Relaxed structures: P4/nmm LiOH(001) on R-3m RbLaO2(10-14)

5 cells of LiOH(001) on 2 of RbLaO2(10-14), with [2-10] along [1-210]; the film is strained by −0.7% and −5.0% in the plane and +2.7% along its normal. The learned potential PET-MAD placed the film on the substrate, for up to three pairs of terminations. DFT then relaxed up to 6 Å on each side of the interface, with the rest of the substrate held and the rest of the film rigid, and the same atoms of each slab alone.

The interface (50 H, 14 La, 50 Li, 78 O and 14 Rb atoms), relaxed in r2SCAN+rVV10:
206
Lattice="7.4447 0 0 0 7.7844 0 0 0 51.2" pbc="T T F"
Rb 0.004 4.903 6.564
Rb 3.726 4.903 6.564
O 1.86 7.276 6.766
O 5.582 7.276 6.766
La 3.721 0.943 6.882
La 7.443 0.943 6.882
O 1.861 2.611 7.064
O 5.583 2.611 7.064
O 0.003 1.218 9.207
O 3.725 1.218 9.207
La 1.858 2.841 9.433
La 5.581 2.841 9.433
Rb 1.865 6.656 9.501
Rb 5.587 6.656 9.501
O 0 4.396 9.712
O 3.722 4.396 9.712
O 1.861 2.97 11.924
O 5.583 2.97 11.924
Rb 0 0.664 12.162
Rb 3.722 0.664 12.162
La 0 4.557 12.162
La 3.722 4.557 12.162
O 1.861 6.144 12.4
O 5.583 6.144 12.4
O 0 4.75 14.612
O 3.722 4.75 14.612
Rb 1.861 2.445 14.85
Rb 5.583 2.445 14.85
La 1.861 6.337 14.85
La 5.583 6.337 14.85
O 0 0.139 15.088
O 3.722 0.139 15.088
O 1.861 6.53 17.299
O 5.583 6.53 17.299
La 0 0.332 17.537
La 3.722 0.332 17.537
Rb 0 4.224 17.537
Rb 3.722 4.224 17.537
O 1.861 1.919 17.775
O 5.583 1.919 17.775
O 0 0.519 19.973
O 3.723 0.514 19.995
La 1.864 2.074 20.25
La 5.581 2.083 20.241
Rb 1.876 5.983 20.184
Rb 5.569 5.989 20.204
O 0.002 3.671 20.492
O 3.722 3.672 20.516
O 1.848 2.282 22.703
O 5.594 2.292 22.671
Rb 7.416 7.727 22.823
La 0.008 3.92 22.868
La 3.73 3.913 22.887
O 1.838 5.424 22.904
O 5.581 5.398 22.98
Rb 3.717 7.765 23.063
H 1.598 1.333 24.317
H 5.022 2.227 24.346
H 2.417 5.486 24.358
H 5.774 6.365 24.378
O 1.483 0.821 25.157
O 4.539 2.377 25.206
O 5.887 6.924 25.208
H 6.356 3.39 25.344
O 2.907 5.368 25.253
O 7.211 3.75 25.639
Li 2.192 7.005 26.022
Li 7.419 7.714 25.966
Li 5.237 0.769 26.075
Li 3.008 1.575 26.051
Li 3.784 3.878 26.127
Li 4.374 6.21 26.102
Li 1.428 4.601 26.21
Li 0.701 2.213 26.251
Li 6.578 5.45 26.275
O 3.682 0.016 26.95
O 2.266 3.053 27.035
O 0.73 6.222 27.026
O 6.721 1.333 27.165
O 5.08 4.756 27.243
Li 6.114 3.141 27.398
H 0.669 6.526 27.935
H 3.63 7.783 27.907
H 6.726 0.893 28.02
H 2.267 3.068 27.995
H 4.673 4.972 28.088
H 1.456 0.896 28.447
H 4.213 2.267 28.475
H 0.215 4.231 28.523
H 2.755 5.537 28.463
H 5.806 6.895 28.461
O 1.461 0.81 29.404
O 4.439 2.367 29.404
O 7.417 3.924 29.404
O 2.95 5.481 29.404
O 5.928 7.037 29.404
Li 7.416 0.031 30.312
Li 5.182 0.809 30.263
Li 2.949 1.588 30.312
Li 0.715 2.366 30.263
Li 5.927 3.145 30.312
Li 3.693 3.923 30.263
Li 1.46 4.702 30.312
Li 6.671 5.48 30.263
Li 4.438 6.259 30.312
Li 2.204 7.037 30.263
O 3.693 0.031 31.171
O 6.671 1.588 31.171
O 2.204 3.145 31.171
O 5.182 4.702 31.171
O 0.715 6.259 31.171
H 3.694 0.033 32.135
H 6.672 1.59 32.135
H 2.205 3.147 32.135
H 5.183 4.704 32.135
H 0.716 6.261 32.135
H 1.462 0.812 32.637
H 4.44 2.368 32.637
H 7.417 3.925 32.637
H 2.951 5.482 32.637
H 5.929 7.039 32.637
O 1.461 0.81 33.6
O 4.439 2.367 33.6
O 7.417 3.924 33.6
O 2.95 5.481 33.6
O 5.928 7.037 33.6
Li 7.416 0.031 34.508
Li 5.182 0.809 34.459
Li 2.949 1.588 34.508
Li 0.715 2.366 34.459
Li 5.927 3.145 34.508
Li 3.693 3.923 34.459
Li 1.46 4.702 34.508
Li 6.671 5.48 34.459
Li 4.438 6.259 34.508
Li 2.204 7.037 34.459
O 3.693 0.031 35.367
O 6.671 1.588 35.367
O 2.204 3.145 35.367
O 5.182 4.702 35.367
O 0.715 6.259 35.367
H 3.694 0.033 36.331
H 6.672 1.59 36.331
H 2.205 3.147 36.331
H 5.183 4.704 36.331
H 0.716 6.261 36.331
H 1.462 0.812 36.833
H 4.44 2.368 36.833
H 7.417 3.925 36.833
H 2.951 5.482 36.833
H 5.929 7.039 36.833
O 1.461 0.81 37.797
O 4.439 2.367 37.797
O 7.417 3.924 37.797
O 2.95 5.481 37.797
O 5.928 7.037 37.797
Li 7.416 0.031 38.704
Li 5.182 0.809 38.655
Li 2.949 1.588 38.704
Li 0.715 2.366 38.655
Li 5.927 3.145 38.704
Li 3.693 3.923 38.655
Li 1.46 4.702 38.704
Li 6.671 5.48 38.655
Li 4.438 6.259 38.704
Li 2.204 7.037 38.655
O 3.693 0.031 39.564
O 6.671 1.588 39.564
O 2.204 3.145 39.564
O 5.182 4.702 39.564
O 0.715 6.259 39.564
H 3.688 0.031 40.523
H 6.666 1.587 40.523
H 2.199 3.144 40.523
H 5.177 4.701 40.523
H 0.71 6.258 40.523
H 1.457 0.807 41.025
H 4.435 2.364 41.025
H 7.412 3.921 41.025
H 2.946 5.478 41.025
H 5.924 7.035 41.025
O 1.469 0.812 41.985
O 4.447 2.369 41.985
O 7.425 3.925 41.985
O 2.958 5.482 41.985
O 5.936 7.039 41.985
Li 5.188 0.811 42.838
Li 0.721 2.368 42.838
Li 3.699 3.925 42.838
Li 6.677 5.481 42.838
Li 2.21 7.038 42.838
Li 7.423 0.033 42.898
Li 2.956 1.59 42.898
Li 5.934 3.146 42.898
Li 1.467 4.703 42.898
Li 4.445 6.26 42.898
O 3.7 0.032 43.747
O 6.678 1.589 43.747
O 2.211 3.146 43.747
O 5.189 4.703 43.747
O 0.722 6.26 43.747
H 3.699 0.027 44.702
H 6.677 1.584 44.702
H 2.21 3.141 44.702
H 5.188 4.698 44.702
H 0.721 6.255 44.702

The strained slab of P4/nmm LiOH(001) alone (50 H, 50 Li and 50 O atoms), relaxed in r2SCAN+rVV10:
150
Lattice="7.4447 0 0 0 7.7844 0 0 0 33.6" pbc="T T F"
H 1.47 0.801 6.582
H 4.448 2.359 6.583
H 7.425 3.919 6.582
H 2.959 5.471 6.582
H 5.937 7.03 6.583
O 1.469 0.806 7.537
O 4.446 2.363 7.538
O 7.424 3.921 7.538
O 2.957 5.477 7.538
O 5.936 7.034 7.538
Li 7.425 0.029 8.447
Li 5.192 0.807 8.387
Li 2.957 1.585 8.447
Li 0.725 2.364 8.385
Li 5.935 3.142 8.447
Li 3.703 3.92 8.387
Li 1.468 4.699 8.447
Li 6.681 5.478 8.388
Li 4.446 6.255 8.447
Li 2.214 7.034 8.386
O 3.705 0.028 9.3
O 6.684 1.586 9.3
O 2.216 3.141 9.3
O 5.194 4.699 9.301
O 0.728 6.256 9.3
H 3.687 0.027 10.26
H 6.666 1.585 10.259
H 2.192 3.146 10.259
H 5.174 4.697 10.26
H 0.711 6.255 10.26
H 1.458 0.808 10.761
H 4.432 2.362 10.761
H 7.41 3.921 10.761
H 2.946 5.478 10.761
H 5.924 7.033 10.761
O 1.47 0.804 11.72
O 4.448 2.361 11.72
O 7.425 3.918 11.72
O 2.959 5.474 11.72
O 5.937 7.031 11.72
Li 7.425 0.025 12.628
Li 5.191 0.803 12.579
Li 2.958 1.582 12.628
Li 0.724 2.36 12.579
Li 5.936 3.139 12.628
Li 3.701 3.917 12.579
Li 1.469 4.696 12.628
Li 6.679 5.474 12.579
Li 4.447 6.253 12.628
Li 2.213 7.031 12.579
O 3.701 0.025 13.488
O 6.679 1.582 13.488
O 2.212 3.139 13.488
O 5.19 4.696 13.488
O 0.723 6.253 13.488
H 3.703 0.027 14.451
H 6.681 1.584 14.451
H 2.214 3.141 14.451
H 5.192 4.698 14.451
H 0.725 6.255 14.451
H 1.47 0.805 14.953
H 4.448 2.362 14.953
H 7.426 3.919 14.953
H 2.959 5.476 14.953
H 5.937 7.033 14.953
O 1.47 0.804 15.916
O 4.448 2.361 15.916
O 7.425 3.918 15.916
O 2.959 5.474 15.916
O 5.937 7.031 15.916
Li 7.425 0.025 16.825
Li 5.191 0.803 16.775
Li 2.958 1.582 16.825
Li 0.724 2.36 16.775
Li 5.936 3.139 16.825
Li 3.701 3.917 16.775
Li 1.469 4.696 16.825
Li 6.679 5.474 16.775
Li 4.447 6.253 16.825
Li 2.213 7.031 16.775
O 3.701 0.025 17.683
O 6.679 1.582 17.683
O 2.212 3.139 17.683
O 5.19 4.696 17.683
O 0.723 6.253 17.683
H 3.703 0.027 18.647
H 6.681 1.584 18.647
H 2.214 3.141 18.647
H 5.192 4.698 18.647
H 0.725 6.255 18.647
H 1.47 0.805 19.149
H 4.448 2.362 19.149
H 7.426 3.919 19.149
H 2.959 5.476 19.149
H 5.937 7.033 19.149
O 1.47 0.804 20.113
O 4.448 2.361 20.113
O 7.425 3.918 20.113
O 2.959 5.474 20.113
O 5.937 7.031 20.113
Li 7.425 0.025 21.021
Li 5.191 0.803 20.971
Li 2.958 1.582 21.021
Li 0.724 2.36 20.971
Li 5.936 3.139 21.021
Li 3.701 3.917 20.971
Li 1.469 4.696 21.021
Li 6.679 5.474 20.971
Li 4.447 6.253 21.021
Li 2.213 7.031 20.971
O 3.701 0.025 21.88
O 6.679 1.582 21.88
O 2.212 3.139 21.88
O 5.19 4.696 21.88
O 0.723 6.253 21.88
H 3.696 0.025 22.839
H 6.674 1.581 22.839
H 2.208 3.138 22.839
H 5.186 4.695 22.839
H 0.719 6.252 22.839
H 1.465 0.801 23.341
H 4.443 2.358 23.341
H 7.421 3.915 23.341
H 2.954 5.472 23.341
H 5.932 7.029 23.341
O 1.478 0.805 24.301
O 4.456 2.362 24.301
O 7.433 3.919 24.301
O 2.967 5.476 24.301
O 5.944 7.033 24.301
Li 7.431 0.027 25.214
Li 5.196 0.805 25.154
Li 2.964 1.583 25.214
Li 0.73 2.361 25.154
Li 5.942 3.14 25.214
Li 3.707 3.918 25.154
Li 1.476 4.697 25.214
Li 6.685 5.475 25.154
Li 4.453 6.254 25.214
Li 2.219 7.032 25.154
O 3.708 0.026 26.063
O 6.686 1.583 26.063
O 2.22 3.14 26.063
O 5.197 4.697 26.063
O 0.731 6.254 26.063
H 3.708 0.021 27.018
H 6.686 1.578 27.018
H 2.219 3.135 27.018
H 5.197 4.692 27.018
H 0.73 6.249 27.018
